Relaxed structures: P-3m1 CaI2(0001) on P63/mmc BaAgP(11-20)

4 cells of CaI2(0001) on 1 of BaAgP(11-20), with [1-100] along [1-100]; the film is strained by +0.2% and −0.9% in the plane and +0.3% along its normal. The learned potential PET-MAD placed the film on the substrate, for up to three pairs of terminations. DFT then relaxed up to 6 Å on each side of the interface, with the rest of the substrate held and the rest of the film rigid, and the same atoms of each slab alone.

The interface (20 Ag, 20 Ba, 12 Ca, 24 I and 20 P atoms), relaxed in r2SCAN+rVV10:
96
Lattice="7.7661 0 0 0 8.8647 0 0 0 56" pbc="T T F"
Ba 3.886 0.001 7.546
Ba 3.882 4.432 7.547
P 6.258 2.217 7.582
P 1.51 6.65 7.584
Ag 0.922 2.215 7.841
Ag 6.843 6.64 7.842
P 2.619 2.22 9.749
P 5.149 6.652 9.748
Ag 5.209 2.216 9.861
Ba 7.764 4.43 9.861
Ag 2.56 6.647 9.864
Ba 0 8.863 9.855
Ba 3.883 0 12.071
Ag 1.294 2.216 12.071
P 6.472 2.216 12.071
Ba 3.883 4.432 12.071
P 1.294 6.649 12.071
Ag 6.472 6.649 12.071
Ba 0 0 14.313
P 2.589 2.216 14.313
Ag 5.177 2.216 14.313
Ba 0 4.432 14.313
Ag 2.589 6.649 14.313
P 5.177 6.649 14.313
Ba 3.883 0 16.555
Ag 1.294 2.216 16.555
P 6.472 2.216 16.555
Ba 3.883 4.432 16.555
P 1.294 6.649 16.555
Ag 6.472 6.649 16.555
Ba 0 0 18.797
P 2.589 2.216 18.797
Ag 5.177 2.216 18.797
Ba 0 4.432 18.797
Ag 2.589 6.649 18.797
P 5.177 6.649 18.797
Ba 3.883 0 21.038
Ag 1.294 2.216 21.038
P 6.472 2.216 21.038
Ba 3.883 4.432 21.038
P 1.294 6.649 21.038
Ag 6.472 6.649 21.038
P 2.584 2.216 23.237
P 5.183 6.649 23.244
Ag 5.186 2.216 23.295
Ba 7.764 4.434 23.29
Ag 2.578 6.648 23.296
Ba 7.765 8.863 23.29
Ag 1.313 2.216 25.45
Ba 3.88 -0.001 25.493
Ba 3.881 4.433 25.493
Ag 6.447 6.649 25.469
P 6.515 2.216 25.593
P 1.25 6.648 25.599
Ag 4.858 2.216 27.507
Ag 2.911 6.648 27.515
P 2.419 2.217 27.685
P 5.349 6.649 27.718
Ba 0.001 0.005 27.795
Ba 0 4.426 27.795
I 3.957 0.047 30.915
I 3.958 4.37 30.915
I 0.235 6.641 30.923
I 0.06 2.208 30.985
Ca 5.266 6.641 32.567
Ca 1.476 0 32.78
Ca 5.228 2.208 32.761
Ca 1.476 4.416 32.779
I 6.597 4.472 34.44
I 6.596 8.809 34.441
I 2.778 6.64 34.51
I 2.692 2.209 34.588
I 0.162 2.206 37.929
I 4.045 4.422 37.929
I 0.162 6.638 37.929
I 4.045 8.854 37.929
Ca 5.348 2.206 39.717
Ca 1.465 4.422 39.717
Ca 5.348 6.638 39.717
Ca 1.465 8.854 39.717
I 2.765 2.206 41.504
I 6.648 4.422 41.504
I 2.765 6.638 41.504
I 6.648 8.854 41.504
I 0.178 2.205 44.98
I 4.062 4.421 44.98
I 0.178 6.637 44.98
I 4.062 8.853 44.98
Ca 5.362 2.199 46.762
Ca 1.479 4.416 46.762
Ca 5.362 6.632 46.762
Ca 1.479 8.848 46.762
I 2.781 2.202 48.533
I 6.664 4.418 48.533
I 2.781 6.635 48.533
I 6.664 8.851 48.533

The strained slab of P-3m1 CaI2(0001) alone (12 Ca and 24 I atoms), relaxed in r2SCAN+rVV10:
36
Lattice="7.7661 0 0 0 8.8647 0 0 0 30.72" pbc="T T F"
I 0.128 2.212 6.556
I 4.016 4.43 6.551
I 0.131 6.649 6.551
I 4.013 8.859 6.552
Ca 5.316 2.209 8.334
Ca 1.435 4.424 8.332
Ca 5.32 6.64 8.329
Ca 1.436 8.857 8.329
I 2.733 2.211 10.112
I 6.621 4.424 10.11
I 2.738 6.642 10.112
I 6.619 8.857 10.114
I 0.168 2.209 13.565
I 4.051 4.425 13.565
I 0.168 6.641 13.565
I 4.051 8.858 13.565
Ca 5.353 2.209 15.353
Ca 1.47 4.425 15.353
Ca 5.353 6.641 15.353
Ca 1.47 8.857 15.353
I 2.771 2.209 17.14
I 6.654 4.426 17.14
I 2.771 6.642 17.14
I 6.654 8.858 17.14
I 0.184 2.208 20.616
I 4.067 4.424 20.616
I 0.184 6.641 20.616
I 4.067 8.857 20.616
Ca 5.367 2.203 22.398
Ca 1.484 4.419 22.398
Ca 5.367 6.635 22.398
Ca 1.484 8.851 22.398
I 2.786 2.206 24.17
I 6.67 4.422 24.17
I 2.786 6.638 24.17
I 6.67 8.854 24.17
